Relaxed structures: P63/mmc WB2(0001) on F-43m GaP(110)

8 cells of WB2(0001) on 3 of GaP(110), with [1-100] along [001]; the film is strained by +4.4% and −4.1% in the plane and +0.1% along its normal. The learned potential PET-MAD placed the film on the substrate, for up to three pairs of terminations. DFT then relaxed up to 6 Å on each side of the interface, with the rest of the substrate held and the rest of the film rigid, and the same atoms of each slab alone.

The interface (64 B, 30 Ga, 30 P and 32 W atoms), relaxed in r2SCAN+rVV10:
156
Lattice="0 5.4344 0 -11.5282 0 0 0 0 46.08" pbc="T T F"
P -7.692 1.202 7.082
P -3.849 1.202 7.082
P -0.006 1.202 7.082
Ga -9.613 2.338 7.682
Ga -5.77 2.338 7.682
Ga -1.927 2.338 7.682
Ga -7.686 0.001 9.131
Ga -3.843 0.001 9.131
Ga -0.001 0.001 9.131
P -9.609 4.078 9.217
P -5.766 4.078 9.217
P -1.923 4.078 9.217
P -7.686 1.336 11.109
P -3.843 1.336 11.109
P -0.001 1.336 11.109
Ga -9.606 2.704 11.146
Ga -5.763 2.704 11.146
Ga -1.92 2.704 11.146
Ga -7.685 0 13.045
Ga -3.843 0 13.045
Ga 0 0 13.045
P -9.607 4.076 13.045
P -5.764 4.076 13.045
P -1.921 4.076 13.045
P -7.685 1.359 14.966
P -3.843 1.359 14.966
P 0 1.359 14.966
Ga -9.607 2.717 14.966
Ga -5.764 2.717 14.966
Ga -1.921 2.717 14.966
Ga -7.685 0 16.887
Ga -3.843 0 16.887
Ga 0 0 16.887
P -9.607 4.076 16.887
P -5.764 4.076 16.887
P -1.921 4.076 16.887
P -7.685 1.359 18.809
P -3.843 1.359 18.809
P 0 1.359 18.809
Ga -9.607 2.717 18.809
Ga -5.764 2.717 18.809
Ga -1.921 2.717 18.809
Ga -11.526 5.358 20.645
Ga -7.681 0.006 20.723
Ga -3.843 0.006 20.723
P -9.596 4.064 20.747
P -5.762 4.116 20.716
P -1.928 4.064 20.747
P -11.524 1.219 22.544
P -7.657 1.462 22.567
P -3.864 1.462 22.567
Ga -9.675 2.668 22.645
Ga -1.846 2.668 22.645
Ga -5.761 2.882 22.713
Ga -11.523 0.347 24.683
Ga -7.675 0.748 24.731
Ga -3.841 0.748 24.731
P -9.895 3.213 24.945
P -1.622 3.213 24.945
P -5.758 3.907 24.895
W -11.522 2.238 26.643
W -8.636 2.158 26.742
W -5.758 2.184 26.68
W -2.88 2.158 26.742
W -10.039 4.905 26.698
W -1.478 4.905 26.698
W -7.164 4.807 26.767
W -4.352 4.807 26.767
B -11.522 0.427 28.193
B -8.628 0.404 28.25
B -5.758 0.371 28.236
B -2.888 0.404 28.25
B -10.076 3.142 28.217
B -1.44 3.142 28.217
B -7.194 3.096 28.253
B -4.322 3.096 28.253
B -11.522 2.201 28.849
B -8.642 2.174 28.889
B -5.758 2.157 28.873
B -2.874 2.174 28.889
B -10.086 4.923 28.865
B -7.196 4.892 28.905
B -4.32 4.892 28.905
B -1.429 4.923 28.865
W -11.522 0.43 30.469
W -8.639 0.414 30.488
W -5.758 0.405 30.478
W -2.877 0.414 30.488
W -10.091 3.142 30.454
W -7.192 3.121 30.485
W -4.324 3.122 30.485
W -1.425 3.142 30.454
B -10.081 1.34 32.076
B -7.199 1.34 32.076
B -4.317 1.34 32.076
B -1.435 1.34 32.076
B -11.522 2.253 32.075
B -8.64 2.253 32.075
B -5.758 2.253 32.075
B -2.876 2.253 32.075
B -11.522 4.057 32.076
B -8.64 4.057 32.076
B -5.758 4.057 32.076
B -2.876 4.057 32.076
B -10.081 4.97 32.075
B -7.199 4.97 32.075
B -4.317 4.97 32.075
B -1.435 4.97 32.075
W -11.522 0.428 33.672
W -8.64 0.428 33.672
W -5.758 0.428 33.672
W -2.876 0.428 33.672
W -10.081 3.146 33.672
W -7.199 3.146 33.672
W -4.317 3.146 33.672
W -1.435 3.146 33.672
B -11.522 2.199 35.229
B -8.639 2.199 35.229
B -5.758 2.199 35.229
B -2.875 2.199 35.229
B -10.081 4.916 35.229
B -7.198 4.916 35.229
B -4.316 4.916 35.229
B -1.434 4.916 35.229
B -11.521 0.43 35.879
B -8.639 0.43 35.879
B -5.757 0.43 35.879
B -2.875 0.43 35.879
B -10.08 3.147 35.879
B -7.198 3.147 35.879
B -4.316 3.147 35.879
B -1.434 3.147 35.879
W -11.518 2.202 37.467
W -8.636 2.202 37.467
W -5.754 2.202 37.467
W -2.872 2.202 37.467
W -10.077 4.919 37.467
W -7.195 4.919 37.467
W -4.312 4.919 37.467
W -1.43 4.919 37.467
B -10.078 1.284 39.041
B -7.196 1.284 39.041
B -4.314 1.284 39.041
B -1.431 1.284 39.041
B -11.519 4.002 39.041
B -8.636 4.002 39.041
B -5.755 4.002 39.041
B -2.873 4.002 39.041
B -11.52 0.37 39.053
B -8.638 0.37 39.053
B -5.756 0.37 39.053
B -2.874 0.37 39.053
B -10.079 3.087 39.053
B -7.197 3.087 39.053
B -4.315 3.087 39.053
B -1.433 3.087 39.053

The strained slab of P63/mmc WB2(0001) alone (64 B and 32 W atoms), relaxed in r2SCAN+rVV10:
96
Lattice="0 5.4344 0 -11.5282 0 0 0 0 25.6" pbc="T T F"
W -11.521 2.165 6.629
W -8.639 2.165 6.629
W -5.757 2.165 6.629
W -2.875 2.165 6.629
W -10.08 4.883 6.629
W -7.198 4.883 6.629
W -4.316 4.883 6.629
W -1.434 4.883 6.629
B -11.521 0.408 8.122
B -8.639 0.408 8.122
B -5.757 0.408 8.122
B -2.875 0.408 8.122
B -10.08 3.125 8.122
B -7.198 3.125 8.122
B -4.316 3.125 8.122
B -1.434 3.125 8.122
B -11.521 2.19 8.747
B -8.639 2.19 8.747
B -5.757 2.19 8.747
B -2.875 2.19 8.747
B -10.08 4.907 8.747
B -7.198 4.907 8.747
B -4.316 4.907 8.747
B -1.434 4.907 8.747
W -11.521 0.408 10.361
W -8.639 0.408 10.361
W -5.757 0.408 10.361
W -2.875 0.408 10.361
W -10.08 3.125 10.361
W -7.198 3.125 10.361
W -4.316 3.125 10.361
W -1.434 3.125 10.361
B -10.08 1.331 11.964
B -7.198 1.331 11.964
B -4.316 1.331 11.964
B -1.434 1.331 11.964
B -11.521 2.244 11.963
B -8.639 2.244 11.963
B -5.757 2.244 11.963
B -2.875 2.244 11.963
B -11.521 4.048 11.964
B -8.639 4.048 11.964
B -5.757 4.048 11.964
B -2.875 4.048 11.964
B -10.08 4.962 11.963
B -7.198 4.962 11.963
B -4.316 4.962 11.963
B -1.434 4.962 11.963
W -11.521 0.42 13.56
W -8.639 0.42 13.56
W -5.757 0.42 13.56
W -2.875 0.42 13.56
W -10.08 3.137 13.56
W -7.198 3.137 13.56
W -4.316 3.137 13.56
W -1.434 3.137 13.56
B -11.521 2.19 15.117
B -8.639 2.19 15.117
B -5.757 2.19 15.117
B -2.875 2.19 15.117
B -10.08 4.908 15.117
B -7.198 4.908 15.117
B -4.316 4.908 15.117
B -1.434 4.908 15.117
B -11.52 0.422 15.767
B -8.638 0.422 15.767
B -5.756 0.422 15.767
B -2.874 0.422 15.767
B -10.079 3.139 15.767
B -7.197 3.139 15.767
B -4.315 3.139 15.767
B -1.433 3.139 15.767
W -11.517 2.194 17.355
W -8.635 2.194 17.355
W -5.753 2.194 17.355
W -2.871 2.194 17.355
W -10.076 4.911 17.355
W -7.194 4.911 17.355
W -4.312 4.911 17.355
W -1.43 4.911 17.355
B -11.519 0.362 18.941
B -8.637 0.362 18.941
B -5.755 0.362 18.941
B -2.873 0.362 18.941
B -10.077 1.276 18.929
B -7.195 1.276 18.929
B -4.313 1.276 18.929
B -1.431 1.276 18.929
B -10.078 3.079 18.941
B -7.196 3.079 18.941
B -4.314 3.079 18.941
B -1.432 3.079 18.941
B -11.518 3.993 18.929
B -8.636 3.993 18.929
B -5.754 3.993 18.929
B -2.872 3.993 18.929
